Relaxed structures from a DFT study of CH3CHC adsorbed on Mo/N-terminated β-Mo2N(001)

They can include metastable forms and reference structures, such as a clean host or a free molecule. Learned potentials proposed many of the starting structures, and made any amorphous part.

A slab (C3H4Mo72N36), relaxed in rev-vdW-DF2 with the first 72 atoms held:
115
Lattice="12.0037 0 0 -3.0009 9.0027 0 0 0 27.5" pbc="T T F"
Mo 1.511 1.5 6
Mo 7.512 1.5 6
Mo -1.49 4.501 6
Mo 4.511 4.501 6
Mo 1.51 7.502 6
Mo 7.512 7.502 6
N 0.01 0 6.094
N 6.012 0 6.094
N 3.011 3.001 6.094
N 9.013 3.001 6.094
N 0.01 6.002 6.094
N 6.012 6.002 6.094
Mo 4.511 1.5 6.189
Mo 10.513 1.5 6.189
Mo 1.511 4.501 6.189
Mo 7.512 4.501 6.189
Mo -1.49 7.502 6.189
Mo 4.511 7.502 6.189
Mo 3.011 0 7.997
Mo 9.013 0 7.997
Mo 0.01 3.001 7.997
Mo 6.012 3.001 7.997
Mo 3.011 6.002 7.997
Mo 9.013 6.002 7.997
N 1.511 1.5 8.091
N 7.512 1.5 8.091
N -1.49 4.501 8.091
N 4.511 4.501 8.091
N 1.51 7.502 8.091
N 7.512 7.502 8.091
Mo 0.01 0 8.185
Mo 6.012 0 8.185
Mo 3.011 3.001 8.185
Mo 9.013 3.001 8.185
Mo 0.01 6.002 8.185
Mo 6.012 6.002 8.185
Mo 4.511 1.5 9.993
Mo 10.513 1.5 9.993
Mo 1.511 4.501 9.993
Mo 7.512 4.501 9.993
Mo -1.49 7.502 9.993
Mo 4.511 7.502 9.993
N 3.011 0 10.088
N 9.013 0 10.088
N 0.01 3.001 10.088
N 6.012 3.001 10.088
N 3.011 6.002 10.088
N 9.013 6.002 10.088
Mo 1.511 1.5 10.182
Mo 7.512 1.5 10.182
Mo -1.49 4.501 10.182
Mo 4.511 4.501 10.182
Mo 1.51 7.502 10.182
Mo 7.512 7.502 10.182
Mo 0.01 0 11.99
Mo 6.012 0 11.99
Mo 3.011 3.001 11.99
Mo 9.013 3.001 11.99
Mo 0.01 6.002 11.99
Mo 6.012 6.002 11.99
N 4.511 1.5 12.084
N 10.513 1.5 12.084
N 1.511 4.501 12.084
N 7.512 4.501 12.084
N -1.49 7.502 12.084
N 4.511 7.502 12.084
Mo 3.011 0 12.178
Mo 9.013 0 12.178
Mo 0.01 3.001 12.178
Mo 6.012 3.001 12.178
Mo 3.011 6.002 12.178
Mo 9.013 6.002 12.178
N 5.995 0.021 14.056
N 3.011 3.005 14.061
N 9.025 2.986 14.067
N 0.01 5.995 14.057
N 5.996 6.01 14.067
N -2.976 8.978 14.051
Mo 1.525 1.49 14.154
Mo 7.502 1.523 14.164
Mo 10.525 1.472 14.243
Mo -1.485 4.487 14.155
Mo 4.524 4.499 14.172
Mo 7.506 4.493 14.181
Mo 1.496 7.512 14.159
Mo 4.504 7.529 14.245
Mo 7.502 7.495 14.153
Mo 4.47 1.471 14.258
Mo 1.508 4.497 14.271
Mo -1.433 7.545 14.25
Mo 0.015 0.024 16.045
Mo 3.015 0.005 15.993
Mo -0.005 2.992 15.993
Mo 3.018 6.023 15.988
Mo 6.02 8.993 15.989
Mo 2.999 2.995 16.059
Mo 6.101 3.1 16.091
Mo 8.887 3.082 16.067
Mo 6.102 5.882 16.071
Mo 8.95 5.932 16.084
Mo 0.031 6.008 16.054
Mo 3.016 8.99 16.052
N 1.52 1.492 16.34
N 7.507 1.454 16.317
N -1.436 4.483 16.304
N 4.455 4.511 16.315
N 1.503 7.515 16.341
N 7.512 7.549 16.298
C 7.582 4.548 17.091
C 8.282 5.178 18.178
H 9.143 4.643 18.613
H 6.759 6.639 18.732
C 7.596 6.081 19.183
H 8.296 6.816 19.61
H 7.183 5.487 20.018

A slab (C3H4Mo72N36), relaxed in rev-vdW-DF2 with the first 72 atoms held:
115
Lattice="12.0037 0 0 -3.0009 9.0027 0 0 0 27.5" pbc="T T F"
Mo 1.511 1.5 6
Mo 7.512 1.5 6
Mo -1.49 4.501 6
Mo 4.511 4.501 6
Mo 1.51 7.502 6
Mo 7.512 7.502 6
N 0.01 0 6.094
N 6.012 0 6.094
N 3.011 3.001 6.094
N 9.013 3.001 6.094
N 0.01 6.002 6.094
N 6.012 6.002 6.094
Mo 4.511 1.5 6.189
Mo 10.513 1.5 6.189
Mo 1.511 4.501 6.189
Mo 7.512 4.501 6.189
Mo -1.49 7.502 6.189
Mo 4.511 7.502 6.189
Mo 3.011 0 7.997
Mo 9.013 0 7.997
Mo 0.01 3.001 7.997
Mo 6.012 3.001 7.997
Mo 3.011 6.002 7.997
Mo 9.013 6.002 7.997
N 1.511 1.5 8.091
N 7.512 1.5 8.091
N -1.49 4.501 8.091
N 4.511 4.501 8.091
N 1.51 7.502 8.091
N 7.512 7.502 8.091
Mo 0.01 0 8.185
Mo 6.012 0 8.185
Mo 3.011 3.001 8.185
Mo 9.013 3.001 8.185
Mo 0.01 6.002 8.185
Mo 6.012 6.002 8.185
Mo 4.511 1.5 9.993
Mo 10.513 1.5 9.993
Mo 1.511 4.501 9.993
Mo 7.512 4.501 9.993
Mo -1.49 7.502 9.993
Mo 4.511 7.502 9.993
N 3.011 0 10.088
N 9.013 0 10.088
N 0.01 3.001 10.088
N 6.012 3.001 10.088
N 3.011 6.002 10.088
N 9.013 6.002 10.088
Mo 1.511 1.5 10.182
Mo 7.512 1.5 10.182
Mo -1.49 4.501 10.182
Mo 4.511 4.501 10.182
Mo 1.51 7.502 10.182
Mo 7.512 7.502 10.182
Mo 0.01 0 11.99
Mo 6.012 0 11.99
Mo 3.011 3.001 11.99
Mo 9.013 3.001 11.99
Mo 0.01 6.002 11.99
Mo 6.012 6.002 11.99
N 4.511 1.5 12.084
N 10.513 1.5 12.084
N 1.511 4.501 12.084
N 7.512 4.501 12.084
N -1.49 7.502 12.084
N 4.511 7.502 12.084
Mo 3.011 0 12.178
Mo 9.013 0 12.178
Mo 0.01 3.001 12.178
Mo 6.012 3.001 12.178
Mo 3.011 6.002 12.178
Mo 9.013 6.002 12.178
N 0.003 0.009 14.015
N 3.03 2.978 14.054
N 9.006 3.012 14.056
N 0.029 5.98 14.085
N 6.014 6.007 14.058
N 3.013 8.993 14.057
Mo 1.509 1.464 14.172
Mo 4.562 1.534 14.245
Mo 7.505 1.508 14.157
Mo -1.479 4.506 14.174
Mo 1.512 4.484 14.25
Mo 4.527 4.49 14.158
Mo 7.461 4.455 14.242
Mo -1.503 7.52 14.198
Mo 1.507 7.487 14.174
Mo 7.533 7.514 14.169
Mo 10.523 1.507 14.264
Mo 4.511 7.497 14.27
Mo 9.011 0.01 15.988
Mo 0.01 3.006 15.994
Mo 3.012 3.013 16.046
Mo 6.014 2.999 15.992
Mo 9.016 2.983 16.05
Mo 3.006 5.981 15.987
Mo 6.031 0.004 16.055
Mo 6.008 5.988 16.056
Mo -0.114 6.127 16.103
Mo 9.098 6.074 16.052
Mo -0.057 8.905 16.054
Mo -2.89 8.926 16.16
N 1.519 1.543 16.311
N 7.506 1.514 16.339
N 4.522 4.487 16.341
N 10.511 4.455 16.318
N 1.569 7.491 16.311
N 7.467 7.514 16.3
C -1.526 7.491 17.119
C -2.205 8.132 18.213
H 2.363 0.552 18.726
H 8.948 7.594 18.665
C 1.535 0.004 19.207
H 0.867 0.749 19.666
H -1.028 8.398 20.018

A slab (C3H4Mo72N36), relaxed in rev-vdW-DF2 with the first 72 atoms held:
115
Lattice="12.0037 0 0 -3.0009 9.0027 0 0 0 27.5" pbc="T T F"
Mo 1.511 1.5 6
Mo 7.512 1.5 6
Mo -1.49 4.501 6
Mo 4.511 4.501 6
Mo 1.51 7.502 6
Mo 7.512 7.502 6
N 0.01 0 6.094
N 6.012 0 6.094
N 3.011 3.001 6.094
N 9.013 3.001 6.094
N 0.01 6.002 6.094
N 6.012 6.002 6.094
Mo 4.511 1.5 6.189
Mo 10.513 1.5 6.189
Mo 1.511 4.501 6.189
Mo 7.512 4.501 6.189
Mo -1.49 7.502 6.189
Mo 4.511 7.502 6.189
Mo 3.011 0 7.997
Mo 9.013 0 7.997
Mo 0.01 3.001 7.997
Mo 6.012 3.001 7.997
Mo 3.011 6.002 7.997
Mo 9.013 6.002 7.997
N 1.511 1.5 8.091
N 7.512 1.5 8.091
N -1.49 4.501 8.091
N 4.511 4.501 8.091
N 1.51 7.502 8.091
N 7.512 7.502 8.091
Mo 0.01 0 8.185
Mo 6.012 0 8.185
Mo 3.011 3.001 8.185
Mo 9.013 3.001 8.185
Mo 0.01 6.002 8.185
Mo 6.012 6.002 8.185
Mo 4.511 1.5 9.993
Mo 10.513 1.5 9.993
Mo 1.511 4.501 9.993
Mo 7.512 4.501 9.993
Mo -1.49 7.502 9.993
Mo 4.511 7.502 9.993
N 3.011 0 10.088
N 9.013 0 10.088
N 0.01 3.001 10.088
N 6.012 3.001 10.088
N 3.011 6.002 10.088
N 9.013 6.002 10.088
Mo 1.511 1.5 10.182
Mo 7.512 1.5 10.182
Mo -1.49 4.501 10.182
Mo 4.511 4.501 10.182
Mo 1.51 7.502 10.182
Mo 7.512 7.502 10.182
Mo 0.01 0 11.99
Mo 6.012 0 11.99
Mo 3.011 3.001 11.99
Mo 9.013 3.001 11.99
Mo 0.01 6.002 11.99
Mo 6.012 6.002 11.99
N 4.511 1.5 12.084
N 10.513 1.5 12.084
N 1.511 4.501 12.084
N 7.512 4.501 12.084
N -1.49 7.502 12.084
N 4.511 7.502 12.084
Mo 3.011 0 12.178
Mo 9.013 0 12.178
Mo 0.01 3.001 12.178
Mo 6.012 3.001 12.178
Mo 3.011 6.002 12.178
Mo 9.013 6.002 12.178
N 0.019 -0.001 14.048
N 6.008 0.015 14.07
N 3.005 3.024 14.063
N 9.036 2.979 14.052
N 0.012 6.009 14.059
N 6.027 5.989 14.062
Mo 7.52 7.489 14.119
Mo 1.501 1.518 14.157
Mo 7.513 1.466 14.172
Mo 10.581 1.559 14.225
Mo -1.471 4.487 14.158
Mo 4.521 4.523 14.181
Mo 7.525 4.474 14.239
Mo 1.517 7.52 14.158
Mo 4.502 7.496 14.202
Mo 4.515 1.52 14.254
Mo 1.488 4.494 14.268
Mo -1.497 7.506 14.26
Mo 0.012 0.026 16.043
Mo 2.979 0.02 15.963
Mo 0.011 3.001 15.986
Mo 6.033 3.032 15.984
Mo 9.014 3.005 16.046
Mo 3.014 6.048 16.004
Mo 9.002 5.987 15.98
Mo 3.011 2.992 16.055
Mo -0.057 5.975 16.055
Mo 5.912 6.088 16.092
Mo 3.03 8.89 16.146
Mo 5.984 8.937 16.059
N 7.599 7.482 16.242
N 1.496 1.526 16.345
N 7.505 1.542 16.302
N 4.497 4.484 16.339
N 10.502 4.468 16.347
N 1.382 7.49 16.261
C 4.884 7.606 17.207
C 3.675 7.587 17.918
H 5.459 0.514 17.983
H 3.21 6.609 18.225
C 3.08 8.772 18.632
H 6.859 0.402 19.081
H 2.329 8.465 19.373
